Relaxed structures from a DFT study of these cases:
- C on O's site with added H near the interface of amorphous SiO2 on amorphous InGaZnO4 (model 2)
- C on O's site near the interface of amorphous SiO2 on amorphous InGaZnO4 (model 2)

They can include metastable forms and reference structures, such as a clean host or a free molecule. Learned potentials proposed many of the starting structures, and made any amorphous part.

A periodic cell (CGa20In20O149Si35Zn20, charge +2), relaxed in r2SCAN:
245
Lattice="11 0 0 0 11 0 0 0 26.7144" pbc="T T T"
O 4.723 3.182 0.016
In 10.975 9.003 0.027
O 3.487 8.984 0.135
Zn 9.017 1.136 0.235
O 6.99 1.491 0.164
In 8.435 5.856 0.154
Zn 10.739 3.497 0.588
O 7.213 3.991 0.582
O 6.676 6.928 0.766
Zn 5.883 0.201 0.928
O 6.738 9.489 0.908
O 9.72 10.499 0.972
Ga 2.541 10.448 1.086
Zn 2.654 7.487 1.218
O 9.698 7.737 1.233
Zn 2.373 2.474 1.734
O 3.949 6.174 1.721
O 9.59 2.383 1.826
O 1.443 9.11 1.821
O 4.234 10.985 1.763
O 1.063 4.022 1.986
O 9.119 5.294 2.11
O 1.632 0.771 2.151
In 8.452 9.173 2.216
Zn 10.719 6.566 2.348
Zn 10.58 0.638 2.422
In 7.905 3.408 2.556
In 5.715 6.617 2.609
O 1.489 6.779 2.98
O 3.455 3.206 3.109
In 2.821 5.166 3.174
O 6.641 1.93 3.311
Ga 4.614 10.171 3.405
O 7.481 7.586 3.452
O 8.977 10.713 3.519
O 6.774 5.024 3.648
Ga 1.7 8.537 3.625
In 0.04 3.482 3.7
O 3.605 8.656 3.715
Ga 8.519 5.948 3.825
O 6.405 10.102 3.769
Zn 4.873 2.296 3.994
Zn 1.97 0.751 4.217
O 0.192 1.54 4.252
O 3.92 0.525 4.447
Ga 7.411 0.596 4.362
O 9.169 4.026 4.368
O 10.068 6.758 4.416
O 4.457 6.158 4.479
O 1.009 9.925 4.648
O 1.551 4.561 5.043
Zn 6.955 8.618 5.128
Zn 10.129 10.974 5.113
Ga 5.803 5.084 5.335
Ga 3.782 7.621 5.497
O 8.671 1.255 5.588
O 4.676 3.539 5.618
O 1.867 7.692 5.598
Ga 2.822 3.488 5.983
In 0.327 6.253 6.002
O 5.08 8.918 6.002
O 8.378 9.507 6.137
O 6.211 0.913 6.181
O 2.418 1.681 6.191
O 6.728 6.722 6.153
In 9.05 3.155 6.321
O 7.127 4.224 6.426
Ga 1.193 9.391 6.49
In 4.37 10.981 6.452
O 10.998 10.838 6.907
O 9.675 5.224 6.987
Zn 7.874 0.322 7.217
Zn 6.146 2.66 7.167
O 4.03 6.611 7.159
Ga 0.928 1.362 7.29
O 10.912 2.876 7.293
Ga 7.883 5.798 7.279
O 2.777 9.843 7.299
Zn 5.637 7.686 7.529
O 0.029 8.3 7.598
Ga 9.231 8.865 7.59
O 2.804 3.943 7.766
O 8.034 2.198 8.056
Ga 2.985 5.7 8.316
O 1.146 6.061 8.275
O 8.57 7.316 8.337
Zn 0.056 4.425 8.386
O 4.576 0.601 8.555
Zn 3.39 2.341 8.727
O 8.441 10.111 8.791
O 1.748 1.203 8.943
O 5.487 3.14 8.937
O 7.102 5.49 9.03
O 5.494 8.702 9.084
In 3.656 9.751 9.191
Ga 0.705 7.707 9.344
Ga 8.681 2.671 9.678
Ga 5.654 4.729 9.829
Ga 8.727 6.182 9.836
O 2.566 7.916 9.798
O 9.492 4.398 9.854
O 10.101 1.567 9.975
O 3.903 5.495 9.978
Zn 9.843 10.681 10.063
In 7.11 9.126 10.247
In 5.434 1.462 10.339
Ga 0.859 2.011 10.301
O 1.362 3.813 10.387
O 0.187 9.291 10.392
O 10.553 6.739 10.583
O 3.689 2.513 10.704
O 7.483 2.171 11.042
O 7.974 7.308 11.121
O 3.472 10.56 11.101
Zn 0.018 4.917 11.169
Ga 3.045 4.13 11.298
Ga 3.523 7.241 11.302
O 6.085 10.71 11.335
O 8.703 9.929 11.573
O 5.894 4.86 11.673
In 1.572 10.073 11.754
O 0.901 1.091 11.875
O 5.221 7.911 11.895
In 9.686 8.158 12.238
O 2.681 5.846 12.262
Zn 7.083 3.546 12.446
In 7.598 0.475 12.558
O 2.733 8.428 12.629
In 6.692 6.564 12.668
O 10.858 3.884 12.83
In 4.526 9.792 12.768
O 8.325 4.967 13.023
O 3.148 3.46 13.084
O 6.249 2.123 13.395
O 0.288 9.108 13.408
In 1.631 2.05 13.473
Si 9.862 4.918 13.54
O 10.543 6.401 13.466
Zn 1.398 7.162 13.452
O 8.114 7.825 13.769
O 2.224 10.884 13.842
O 8.827 0.614 14.117
In 3.531 5.125 14.183
O 5.748 10.788 14.191
O 5.411 6.174 14.418
Si 1.08 9.996 14.581
Si 5.732 1.345 14.723
O 9.54 3.994 14.99
O 2.267 6.508 15.159
O 4.238 1.704 15.253
O 1.725 2.755 15.339
O 0.059 10.998 15.3
Si 8.251 8.008 15.376
Si 9.444 10.935 15.413
O 4.194 8.211 15.608
O 1.655 8.986 15.689
O 9.003 9.39 15.713
Si 5.41 7.149 15.758
O 6.772 1.842 15.912
O 6.744 7.995 15.964
Si 3.126 2.551 16.07
O 8.97 6.708 16.084
Si 2.677 7.815 16.073
C 9.114 3.909 16.165
O 3.825 4.084 16.202
O 9.103 0.893 16.686
Si 8.149 2.178 16.702
O 5.137 6.167 17.007
Si 9.097 5.593 17.253
O 2.874 1.982 17.528
Si 4.532 4.773 17.535
O 2.672 7.598 17.651
O 5.661 3.792 18.107
O 7.758 5.265 18.084
O 7.923 2.597 18.232
O 10.27 5.998 18.261
O 0.578 0.807 18.419
O 3.465 4.976 18.697
Si 1.852 1.793 18.758
Si 7.138 3.904 18.756
Si 2.478 7.949 19.224
O 1.269 3.215 19.261
O 9.784 9.764 19.301
O 2.873 9.48 19.512
Si 10.736 0.067 19.611
O 0.965 7.524 19.571
Si 10.729 6.515 19.76
O 2.81 1.112 19.867
Si 3.653 5.492 20.242
O 3.428 7.078 20.182
O 7.256 3.929 20.338
O 9.791 1.141 20.387
O 9.6 7.419 20.494
Si 2.475 10.678 20.538
O 0.073 5.162 20.585
Si 1.169 3.961 20.704
Si 9.199 8.988 20.653
O 0.878 10.589 20.669
O 5.136 5.299 20.777
O 7.608 9.048 20.994
O 2.575 4.668 21.1
Si 6.321 4.515 21.528
Si 9.288 0.59 21.84
O 0.887 2.799 21.785
O 7.667 0.541 21.925
O 9.738 9.981 21.87
O 3.137 10.648 21.979
Si 7.139 10.014 22.248
O 5.685 3.266 22.311
O 5.549 9.871 22.322
O 7.149 5.533 22.421
O 9.956 1.489 22.995
Si 4.325 10.621 23.051
Si 0.387 2.227 23.208
O 9.52 4.994 23.431
O 8.751 7.422 23.399
O 4.864 1.067 23.527
Si 8.18 5.912 23.607
Si 5.225 2.622 23.697
O 7.753 9.743 23.732
O 1.337 1.199 24.046
O 3.861 3.334 24.249
O 0.397 3.466 24.223
O 0.884 5.983 24.279
O 3.77 9.845 24.344
Si 8.809 8.699 24.396
Si 10.707 4.882 24.5
O 6.403 2.892 24.79
O 3.186 7.274 24.811
O 10.258 9.202 24.823
O 7.531 5.684 25.035
Si 1.998 6.333 25.398
O 5.542 8.315 25.431
Si 3.951 8.606 25.352
Si 1.177 1.224 25.672
Si 3.406 3.502 25.782
O 8.119 8.235 25.817
O 2.666 4.924 25.973
O 10.206 4.894 26.063
O 10.764 1.802 26.208
O 2.353 2.308 26.301
O 1.502 10.758 26.267
Si 6.344 2.956 26.413
Si 6.682 8.257 26.546
O 1.259 7.129 26.6

A periodic cell (CGa20In20O149Si35Zn20, charge +1, net moment 1 μB), relaxed in r2SCAN:
245
Lattice="11 0 0 0 11 0 0 0 26.7144" pbc="T T T"
O 4.72 3.144 0.008
In 10.969 8.996 0.042
In 8.42 5.774 0.117
O 3.494 8.985 0.145
Zn 8.996 1.121 0.244
O 6.967 1.428 0.162
O 7.22 3.927 0.548
Zn 10.731 3.465 0.605
O 6.707 6.876 0.76
Zn 5.866 0.13 0.929
O 6.757 9.441 0.9
O 9.718 10.498 0.986
Ga 2.534 10.446 1.111
Zn 2.638 7.496 1.225
O 9.711 7.752 1.262
Zn 2.355 2.478 1.748
O 3.951 6.196 1.7
O 9.556 2.369 1.815
O 1.429 9.108 1.828
O 4.221 10.989 1.783
O 1.04 4.027 1.998
O 9.102 5.29 2.095
O 1.617 0.775 2.17
In 8.468 9.186 2.239
Zn 10.721 6.55 2.338
Zn 10.565 0.662 2.441
In 7.897 3.414 2.566
In 5.717 6.636 2.595
O 1.488 6.786 2.982
O 3.484 3.246 3.05
In 2.838 5.19 3.178
O 6.624 1.967 3.348
O 7.477 7.612 3.454
Ga 4.59 10.217 3.45
O 8.966 10.754 3.534
O 6.764 5.045 3.636
Ga 1.654 8.554 3.644
In 0.054 3.538 3.746
O 3.561 8.708 3.717
Ga 8.51 5.962 3.817
O 6.389 10.146 3.761
Zn 4.853 2.347 4.017
Zn 1.943 0.782 4.247
O 0.185 1.588 4.267
Ga 7.399 0.628 4.386
O 9.161 4.044 4.374
O 4.447 6.211 4.435
O 10.07 6.749 4.413
O 3.886 0.582 4.473
O 0.958 9.968 4.647
Zn 10.113 0.036 5.146
O 1.554 4.593 5.065
Zn 6.932 8.658 5.126
Ga 5.769 5.126 5.323
Ga 3.762 7.684 5.46
O 8.652 1.298 5.617
O 4.627 3.601 5.616
O 1.832 7.751 5.584
In 0.316 6.282 6.032
O 5.054 8.994 5.976
Ga 2.799 3.551 6.072
O 6.68 6.748 6.123
O 8.354 9.567 6.122
O 6.191 0.963 6.21
O 2.413 1.74 6.277
In 9.051 3.194 6.352
O 7.101 4.24 6.389
In 4.334 0.068 6.495
Ga 1.161 9.457 6.493
O 0.002 10.924 6.939
O 9.638 5.255 7.009
O 4.015 6.663 7.068
Zn 6.144 2.708 7.204
Ga 7.833 5.816 7.249
Zn 7.849 0.373 7.256
O 10.913 2.949 7.345
O 2.738 9.919 7.304
Ga 0.925 1.432 7.393
Zn 5.601 7.748 7.506
O 10.982 8.376 7.591
Ga 9.165 8.904 7.591
O 2.806 4.04 7.844
O 8.039 2.255 8.091
O 1.125 6.1 8.19
Ga 2.991 5.841 8.311
O 8.473 7.352 8.258
Zn 0.001 4.5 8.465
O 4.522 0.68 8.591
Zn 3.373 2.447 8.82
O 8.399 10.141 8.806
O 5.446 3.174 8.949
O 7.144 5.417 9.002
O 5.469 8.789 9.042
O 1.711 1.339 9.073
In 3.622 9.805 9.199
Ga 0.699 7.773 9.291
Ga 8.656 2.725 9.733
O 2.548 7.932 9.667
Ga 5.64 4.768 9.842
Ga 8.716 6.223 9.762
O 9.506 4.428 9.948
O 4.051 5.768 9.856
O 10.063 1.599 10.064
Zn 9.787 10.718 10.082
In 7.019 9.157 10.322
In 5.421 1.518 10.387
O 10.507 6.806 10.385
Ga 0.791 2.049 10.476
O 0.167 9.346 10.471
O 1.21 3.863 10.713
O 3.724 2.657 10.791
O 7.973 7.344 11.037
O 7.453 2.228 11.075
O 3.465 10.638 11.085
Ga 3.634 7.21 11.171
Zn 10.856 5.04 11.401
O 6.067 10.787 11.372
Ga 2.894 4.027 11.585
O 8.668 9.983 11.587
O 5.924 4.871 11.665
In 1.593 10.155 11.804
O 5.293 8.009 11.852
O 0.892 1.162 12.077
In 9.758 8.22 12.076
O 2.909 5.795 12.257
O 2.747 8.363 12.415
Zn 7.123 3.593 12.526
In 7.604 0.521 12.622
In 6.719 6.587 12.615
In 4.472 9.851 12.808
O 10.644 6.345 13.004
O 8.289 5.038 13.111
O 6.237 2.177 13.442
O 2.8 3.451 13.355
O 10.609 3.844 13.412
Zn 1.483 7.18 13.361
O 0.39 9.023 13.467
O 8.15 7.892 13.584
In 1.012 2.314 13.759
Si 9.756 5.155 13.848
O 2.482 10.634 13.811
O 9.053 0.9 13.996
In 3.602 5.108 14.24
O 5.888 10.795 14.174
O 5.479 6.123 14.384
Si 1.249 9.928 14.583
Si 5.832 1.337 14.777
O 0.208 0.042 15.126
O 2.346 6.578 15.086
Si 8.384 8.139 15.159
Si 9.576 0.074 15.263
O 4.343 1.631 15.338
O 8.919 9.61 15.408
O 1.693 2.448 15.615
C 9.53 5.806 15.593
O 4.369 8.157 15.635
Si 5.566 7.05 15.749
O 9.589 7.179 15.718
O 1.788 9.019 15.8
O 6.943 1.763 15.903
O 6.99 7.768 15.911
Si 3.185 2.42 16.135
Si 2.817 7.813 16.069
O 3.807 4.014 16.206
O 9.225 3.359 16.508
O 9.248 0.78 16.676
Si 8.275 2.044 16.813
O 5.244 6.044 16.97
Si 9.251 4.883 17.16
Si 4.561 4.692 17.529
O 3.079 1.899 17.643
O 2.846 7.493 17.629
O 7.834 4.926 17.969
O 5.614 3.658 18.138
O 7.782 2.269 18.332
O 10.273 5.544 18.252
O 0.695 0.678 18.406
Si 7.118 3.682 18.74
O 3.495 4.97 18.679
Si 1.958 1.675 18.779
Si 2.446 7.819 19.165
O 9.828 9.654 19.247
O 1.339 3.089 19.268
O 0.907 7.364 19.292
O 2.839 9.351 19.471
Si 10.727 6.307 19.629
Si 10.797 10.946 19.562
O 2.852 0.976 19.935
Si 3.67 5.422 20.241
O 9.857 1.025 20.34
O 7.236 3.836 20.324
O 3.277 6.976 20.256
O 9.626 7.271 20.367
Si 2.487 10.524 20.54
O 0.202 5.089 20.605
Si 9.238 8.843 20.577
Si 1.249 3.848 20.701
O 5.177 5.334 20.743
O 0.89 10.452 20.666
O 7.644 8.914 20.949
O 2.689 4.483 21.101
Si 6.335 4.501 21.488
Si 9.343 0.46 21.78
O 0.927 2.697 21.785
O 9.76 9.839 21.814
O 7.72 0.426 21.853
O 3.142 10.427 21.983
Si 7.186 9.906 22.189
O 5.654 3.305 22.316
O 5.592 9.796 22.288
O 7.202 5.508 22.363
O 9.995 1.358 22.952
Si 4.363 10.543 23.012
Si 0.401 2.137 23.195
O 4.849 1.037 23.385
O 9.537 4.919 23.414
O 8.824 7.353 23.396
Si 8.211 5.855 23.572
Si 5.2 2.58 23.659
O 7.777 9.656 23.689
O 1.349 1.134 24.066
O 3.835 3.259 24.249
O 0.389 3.388 24.202
O 0.898 5.917 24.284
Si 8.842 8.64 24.379
O 3.86 9.842 24.371
Si 10.722 4.812 24.485
O 6.374 2.8 24.772
O 3.169 7.274 24.819
O 10.272 9.176 24.827
O 7.531 5.626 24.988
Si 2 6.306 25.404
Si 3.966 8.586 25.369
O 5.547 8.242 25.454
Si 1.17 1.196 25.686
Si 3.402 3.465 25.782
O 8.138 8.173 25.796
O 10.208 4.838 26.046
O 2.69 4.901 25.969
O 10.754 1.772 26.214
O 2.335 2.291 26.315
O 1.498 10.735 26.291
Si 6.331 2.891 26.395
Si 6.71 8.206 26.542
O 1.252 7.097 26.604

A periodic cell (CGa20In20O149Si35Zn20, net moment 2 μB), relaxed in r2SCAN:
245
Lattice="11 0 0 0 11 0 0 0 26.7144" pbc="T T T"
In 10.988 8.99 0.046
O 6.991 1.451 0.131
In 8.427 5.821 0.143
O 3.492 8.994 0.132
Zn 9.024 1.111 0.224
O 7.232 3.958 0.55
Zn 10.718 3.477 0.611
O 6.691 6.919 0.757
O 6.768 9.487 0.911
Zn 5.91 0.206 1.01
O 9.736 10.486 0.978
Ga 2.541 10.463 1.093
Zn 2.655 7.499 1.232
O 9.707 7.723 1.24
Zn 2.353 2.493 1.731
O 3.956 6.188 1.709
O 9.539 2.353 1.78
O 1.438 9.119 1.811
O 4.232 10.98 1.78
O 1.026 4.012 2.005
O 1.626 0.787 2.142
O 9.091 5.279 2.107
In 8.471 9.161 2.241
Zn 10.56 0.662 2.434
Zn 10.702 6.53 2.368
In 7.89 3.389 2.564
In 5.716 6.621 2.612
O 1.488 6.781 2.947
O 3.527 3.256 2.989
In 2.835 5.182 3.191
O 6.607 1.907 3.292
Ga 4.58 10.178 3.438
O 7.479 7.581 3.461
O 8.947 10.729 3.523
O 6.751 5.013 3.649
Ga 1.66 8.533 3.635
O 3.563 8.668 3.71
In 0.059 3.53 3.781
Ga 8.499 5.923 3.844
O 6.375 10.102 3.77
Zn 4.838 2.312 3.996
Zn 1.93 0.753 4.241
O 0.162 1.554 4.232
Ga 7.371 0.596 4.39
O 9.137 4.004 4.372
O 10.069 6.708 4.418
O 3.879 0.546 4.459
O 4.442 6.179 4.466
O 0.955 9.936 4.635
O 1.558 4.574 5.052
Zn 6.916 8.614 5.139
Zn 10.095 10.993 5.13
Ga 5.761 5.082 5.342
Ga 3.741 7.633 5.497
O 8.639 1.262 5.607
O 4.617 3.549 5.602
O 1.825 7.707 5.573
O 5.042 8.932 5.993
Ga 2.787 3.513 6.057
In 0.276 6.275 6.087
O 8.343 9.507 6.132
O 6.182 0.915 6.185
O 2.377 1.699 6.225
O 6.686 6.708 6.157
In 9.02 3.162 6.358
O 7.07 4.204 6.431
In 4.324 0.006 6.478
Ga 1.139 9.399 6.487
O 10.972 10.86 6.918
O 9.601 5.211 7.031
O 3.985 6.606 7.128
Zn 7.842 0.324 7.248
Zn 6.123 2.646 7.215
Ga 0.896 1.377 7.348
O 10.896 2.904 7.312
Ga 7.811 5.774 7.316
O 2.724 9.849 7.286
Zn 5.589 7.682 7.524
O 10.962 8.276 7.554
Ga 9.159 8.845 7.603
O 2.779 3.987 7.826
O 8.016 2.201 8.087
O 1.076 6.046 8.257
Ga 2.943 5.777 8.362
O 8.486 7.307 8.356
Zn 10.998 4.412 8.491
O 4.508 0.603 8.561
Zn 3.355 2.377 8.778
O 8.384 10.099 8.799
O 1.698 1.261 9.009
O 5.434 3.108 8.966
O 7.072 5.427 9.067
O 5.447 8.694 9.074
In 3.6 9.723 9.185
Ga 0.661 7.705 9.344
Ga 8.624 2.658 9.738
O 2.559 7.812 9.677
O 9.457 4.379 9.941
Ga 5.611 4.684 9.891
Ga 8.687 6.167 9.859
O 10.046 1.545 10.035
O 3.901 5.521 9.984
Zn 9.794 10.647 10.073
In 7.04 9.089 10.29
O 0.229 9.341 10.303
In 5.354 1.426 10.386
Ga 0.794 2.004 10.399
O 1.217 3.829 10.561
O 10.5 6.754 10.579
O 3.646 2.549 10.752
O 7.411 2.171 11.077
O 7.917 7.274 11.141
O 3.438 10.561 11.072
Ga 3.537 7.177 11.227
O 6.042 10.687 11.348
Ga 2.934 4.083 11.41
Zn 10.845 4.912 11.399
O 8.677 9.884 11.591
O 5.841 4.803 11.734
In 1.535 10.105 11.756
O 5.195 7.901 11.898
O 0.873 1.113 11.997
O 2.715 5.805 12.27
In 9.637 8.106 12.27
Zn 7.076 3.517 12.55
O 2.646 8.345 12.468
In 7.553 0.457 12.559
In 6.657 6.525 12.691
In 4.394 9.764 12.806
O 10.66 3.792 13.116
O 8.271 4.96 13.083
O 2.895 3.442 13.207
O 10.539 6.33 13.354
Zn 1.377 7.122 13.378
O 0.267 9.056 13.405
O 6.195 2.084 13.451
In 1.15 2.291 13.616
Si 9.735 4.946 13.844
O 8.096 7.781 13.799
O 2.369 10.641 13.812
O 8.954 0.856 13.931
In 3.52 5.118 14.188
O 5.732 10.707 14.173
O 5.358 6.218 14.425
Si 1.118 9.934 14.54
Si 5.683 1.245 14.742
O 0.126 0.077 15.106
O 2.217 6.507 15.138
Si 9.5 0.109 15.227
O 4.191 1.621 15.251
Si 8.196 8.187 15.366
O 1.652 2.647 15.513
O 8.866 9.641 15.475
O 8.576 3.451 15.61
O 4.104 8.244 15.611
C 9.379 4.584 15.657
Si 5.356 7.215 15.742
O 1.532 8.961 15.761
O 6.673 8.093 15.928
O 6.705 1.591 15.978
Si 3.126 2.498 16.074
Si 2.595 7.8 16.072
O 3.85 4.044 16.168
O 9.067 7.196 16.298
O 9.208 1.003 16.541
Si 8.108 2.171 16.545
O 5.092 6.219 16.988
Si 9.253 5.792 17.094
Si 4.587 4.768 17.471
O 2.997 1.976 17.578
O 2.617 7.553 17.651
O 5.81 3.877 17.978
O 7.96 5.335 17.976
O 8.053 2.671 18.074
O 10.428 6.069 18.183
O 0.655 0.782 18.4
Si 7.302 3.991 18.605
O 3.546 4.89 18.673
Si 1.919 1.781 18.753
Si 2.521 7.927 19.222
O 1.311 3.192 19.251
O 9.823 9.759 19.268
O 2.936 9.459 19.5
Si 10.79 0.051 19.575
Si 10.778 6.519 19.711
O 1.035 7.53 19.685
O 2.844 1.097 19.896
O 3.529 7.046 20.11
O 7.335 3.977 20.208
Si 3.712 5.455 20.197
O 9.849 1.127 20.359
O 9.627 7.408 20.444
O 0.083 5.149 20.538
Si 2.514 10.648 20.527
Si 9.238 8.973 20.613
O 0.916 10.55 20.643
Si 1.191 3.966 20.672
O 5.176 5.254 20.773
O 7.646 9.038 20.967
O 2.595 4.686 21.061
Si 6.413 4.485 21.442
Si 9.334 0.576 21.805
O 0.917 2.817 21.774
O 9.774 9.965 21.838
O 7.712 0.528 21.893
O 3.167 10.593 21.974
Si 7.185 10.001 22.224
O 5.812 3.226 22.253
O 5.594 9.858 22.308
O 7.225 5.501 22.361
O 9.987 1.485 22.962
Si 4.367 10.61 23.033
Si 0.415 2.23 23.188
O 9.562 4.985 23.422
O 8.775 7.41 23.382
O 4.899 1.072 23.461
Si 5.293 2.619 23.64
Si 8.215 5.893 23.577
O 7.798 9.736 23.708
O 1.355 1.191 24.022
O 3.928 3.341 24.191
O 0.425 3.458 24.216
O 0.911 5.976 24.274
O 3.824 9.865 24.346
Si 8.836 8.68 24.389
Si 10.738 4.874 24.504
O 6.458 2.863 24.751
O 3.203 7.298 24.791
O 10.284 9.175 24.826
O 7.549 5.667 24.998
Si 2.033 6.337 25.385
O 5.56 8.316 25.441
Si 3.971 8.62 25.358
Si 1.198 1.227 25.653
Si 3.447 3.494 25.726
O 8.131 8.223 25.801
O 2.724 4.925 25.92
O 10.22 4.882 26.059
O 10.781 1.795 26.189
O 2.376 2.319 26.248
O 1.528 10.765 26.252
Si 6.372 2.921 26.376
O 1.288 7.119 26.587
Si 6.704 8.258 26.552
O 4.755 3.161 26.671

A periodic cell (CGa20In20O149Si35Zn20, charge +2), relaxed in HSE06:
245
Lattice="11 0 0 0 11 0 0 0 26.7144" pbc="T T T"
In 10.997 9.005 0.036
O 6.975 1.433 0.141
In 8.394 5.75 0.109
O 3.509 9.007 0.11
Zn 9.029 1.123 0.208
Zn 10.738 3.489 0.594
O 7.226 3.926 0.565
O 6.711 6.881 0.755
Zn 5.883 0.12 0.897
O 6.782 9.436 0.916
O 9.751 10.507 0.971
Ga 2.558 10.47 1.086
Zn 2.687 7.516 1.208
O 9.759 7.78 1.275
Zn 2.378 2.513 1.727
O 9.556 2.37 1.781
O 3.983 6.221 1.751
O 1.482 9.122 1.818
O 4.252 10.958 1.781
O 1.039 4.029 2.007
O 1.662 0.8 2.148
O 9.096 5.298 2.082
In 8.502 9.174 2.219
Zn 10.74 6.543 2.334
Zn 10.588 0.674 2.405
In 7.92 3.398 2.567
In 5.755 6.621 2.612
O 1.51 6.789 2.985
O 3.481 3.263 3.075
In 2.859 5.208 3.194
O 6.645 1.963 3.353
Ga 4.601 10.191 3.445
O 7.491 7.596 3.455
O 8.961 10.72 3.519
Ga 1.698 8.548 3.629
In 0.079 3.51 3.748
O 6.787 5.036 3.658
Ga 8.528 5.95 3.804
O 3.586 8.686 3.765
O 6.385 10.12 3.81
Zn 4.858 2.323 4.009
Zn 1.956 0.752 4.231
O 0.181 1.555 4.222
Ga 7.411 0.604 4.361
O 9.185 4.013 4.357
O 10.085 6.713 4.41
O 3.91 0.549 4.482
O 4.461 6.184 4.494
O 0.996 9.925 4.653
O 1.553 4.58 5.063
Zn 6.947 8.627 5.142
Zn 10.123 10.997 5.111
Ga 5.803 5.1 5.34
Ga 3.762 7.636 5.519
O 8.654 1.264 5.599
O 4.658 3.575 5.623
O 1.837 7.702 5.625
Ga 2.82 3.523 6.024
In 0.32 6.25 6.017
O 5.066 8.926 6.029
O 6.194 0.923 6.23
O 2.378 1.731 6.196
O 6.705 6.719 6.174
O 8.372 9.506 6.162
In 9.033 3.165 6.324
O 7.122 4.225 6.43
Ga 1.178 9.41 6.506
In 4.374 10.982 6.479
O 0.006 10.873 6.898
O 9.651 5.24 6.996
Zn 7.869 0.327 7.229
Zn 6.149 2.67 7.204
O 3.988 6.636 7.181
Ga 0.904 1.407 7.303
O 10.876 2.912 7.319
Ga 7.858 5.796 7.296
O 2.764 9.868 7.31
Zn 5.606 7.686 7.549
Ga 9.209 8.858 7.616
O 0.015 8.347 7.651
O 2.803 3.975 7.801
O 8.033 2.213 8.072
O 1.108 6.069 8.284
O 8.55 7.307 8.347
Zn 10.982 4.459 8.443
Ga 2.953 5.735 8.353
O 4.524 0.616 8.583
Zn 3.357 2.365 8.765
O 8.424 10.1 8.816
O 1.693 1.276 8.968
O 5.484 3.133 8.976
O 7.063 5.496 9.041
O 5.478 8.728 9.096
In 3.633 9.746 9.197
Ga 0.674 7.71 9.378
Ga 8.632 2.671 9.712
O 2.544 7.901 9.791
O 9.439 4.399 9.931
Ga 5.625 4.723 9.865
Ga 8.687 6.188 9.852
O 10.046 1.565 10.023
O 3.878 5.501 10.009
Zn 9.822 10.669 10.091
Ga 0.794 2.039 10.336
In 7.082 9.133 10.265
In 5.377 1.468 10.366
O 1.246 3.846 10.524
O 0.177 9.295 10.459
O 10.505 6.74 10.598
O 3.671 2.571 10.735
O 7.437 2.184 11.08
O 7.932 7.307 11.133
O 3.438 10.56 11.091
Ga 3.49 7.241 11.305
O 6.06 10.724 11.335
Ga 2.96 4.14 11.351
Zn 10.871 4.895 11.37
O 8.662 9.919 11.594
O 5.916 4.851 11.697
In 1.55 10.128 11.798
O 0.862 1.13 11.91
O 5.187 7.899 11.897
In 9.663 8.147 12.226
O 2.666 5.865 12.287
In 7.577 0.493 12.536
Zn 7.063 3.536 12.536
O 2.701 8.448 12.614
In 6.658 6.556 12.681
In 4.488 9.769 12.736
O 2.979 3.488 13.143
O 10.721 3.796 13.096
O 8.257 4.934 13.241
O 6.209 2.077 13.436
O 10.522 6.348 13.399
O 0.247 9.067 13.446
In 1.391 2.153 13.545
Zn 1.36 7.192 13.462
O 8.073 7.82 13.745
Si 9.793 4.923 13.799
O 2.146 10.89 13.838
O 8.793 0.686 14.095
In 3.472 5.141 14.201
O 5.645 10.727 14.182
O 5.335 6.195 14.409
Si 1.039 9.991 14.589
Si 5.63 1.268 14.713
O 4.152 1.684 15.215
O 2.216 6.531 15.169
O 0.011 0.01 15.276
Si 8.184 8.067 15.336
O 1.649 2.733 15.433
Si 9.405 10.958 15.361
O 4.138 8.231 15.621
O 8.903 9.455 15.633
O 8.83 3.276 15.66
C 9.406 4.398 15.683
Si 5.349 7.167 15.743
O 1.609 9.01 15.726
O 6.69 8.001 15.932
O 6.638 1.669 15.965
Si 3.088 2.537 16.074
O 9.017 6.901 16.102
Si 2.627 7.832 16.087
O 3.81 4.068 16.187
O 9.052 0.83 16.683
Si 8.028 2.03 16.652
O 5.09 6.188 16.992
Si 9.244 5.715 17.159
O 2.928 1.971 17.546
Si 4.546 4.767 17.499
O 2.625 7.585 17.658
O 5.761 3.854 17.996
O 7.925 5.271 17.961
O 7.997 2.66 18.105
O 10.403 6.074 18.193
O 0.625 0.795 18.412
Si 7.231 3.97 18.649
O 3.52 4.91 18.7
Si 1.894 1.779 18.762
Si 2.524 7.94 19.234
O 1.307 3.197 19.261
O 9.825 9.759 19.273
O 2.931 9.468 19.509
Si 10.781 0.053 19.596
Si 10.781 6.525 19.738
O 1.034 7.521 19.665
O 2.846 1.097 19.874
O 3.52 7.058 20.128
O 7.304 3.976 20.232
Si 3.692 5.469 20.227
O 9.833 1.125 20.367
O 9.626 7.415 20.441
O 0.07 5.143 20.53
Si 2.517 10.659 20.531
Si 9.236 8.982 20.618
O 0.92 10.566 20.648
Si 1.183 3.965 20.686
O 5.156 5.254 20.789
O 7.648 9.041 20.964
O 2.572 4.702 21.08
Si 6.39 4.498 21.474
Si 9.33 0.575 21.816
O 0.906 2.82 21.782
O 9.776 9.968 21.837
O 7.713 0.523 21.905
O 3.175 10.613 21.971
Si 7.189 9.996 22.226
O 5.81 3.237 22.279
O 7.225 5.524 22.349
O 5.6 9.86 22.295
O 9.989 1.48 22.968
Si 4.379 10.61 23.023
Si 0.408 2.232 23.196
O 9.558 4.99 23.42
O 8.788 7.407 23.384
O 4.906 1.067 23.465
Si 8.215 5.898 23.568
Si 5.291 2.61 23.654
O 7.799 9.721 23.709
O 1.356 1.205 24.032
O 3.929 3.332 24.201
O 0.411 3.461 24.22
O 0.912 5.974 24.28
O 3.85 9.852 24.332
Si 8.841 8.673 24.39
Si 10.733 4.88 24.498
O 6.448 2.847 24.772
O 3.207 7.296 24.783
O 10.28 9.178 24.836
O 7.532 5.657 24.976
Si 3.986 8.61 25.341
Si 2.038 6.34 25.379
O 5.568 8.289 25.451
Si 1.204 1.241 25.658
Si 3.449 3.502 25.728
O 8.146 8.195 25.801
O 2.737 4.934 25.923
O 10.212 4.891 26.052
O 10.791 1.806 26.197
O 2.376 2.336 26.262
O 1.534 10.783 26.262
Si 6.356 2.897 26.39
Si 6.722 8.215 26.546
O 1.306 7.124 26.588
O 4.746 3.16 26.687
